Relaxed crystal structures

La2MgFeO6 (C2/m), relaxed in r2SCAN+U:
{"group": "C2/m", "cell": {"a": 9.617, "b": 5.407, "c": 5.501, "beta": 123.23}, "sites": [["La", "4i", 0.2472, 0, 0.7435], ["Mg", "2a", 0, 0, 0], ["Fe", "2d", 0, 0.5, 0.5], ["O", "4i", 0.2472, 0, 0.1687], ["O", "8j", 0.0422, 0.2588, 0.3062]]}

Bi2NiFeO6 (P4mm), relaxed in r2SCAN+U:
{"group": "P4mm", "cell": {"a": 5.381, "c": 4.227}, "sites": [["Bi", "2c", 0.5, 0, 0], ["Ni", "1a", 0, 0, 0.6075], ["Fe", "1b", 0.5, 0.5, 0.5705], ["O", "1a", 0, 0, 0.134], ["O", "1b", 0.5, 0.5, 0.1363], ["O", "4d", 0.2517, 0.2517, 0.6755]]}

Cs2CoFeO6 (Pm), relaxed in r2SCAN+U:
{"group": "Pm", "cell": {"a": 5.577, "b": 5.619, "c": 6.502, "beta": 92.32}, "sites": [["Cs", "1a", 0.982, 0, 0.29], ["Cs", "1b", 0.9627, 0.5, 0.7392], ["Co", "1a", 0.4602, 0, 0.8432], ["Fe", "1b", 0.5081, 0.5, 0.1442], ["O", "1a", 0.1544, 0, 0.8238], ["O", "1a", 0.6032, 0, 0.6188], ["O", "1b", 0.227, 0.5, 0.1953], ["O", "1b", 0.6864, 0.5, 0.3458], ["O", "2c", 0.5793, 0.26, -0.0046]]}
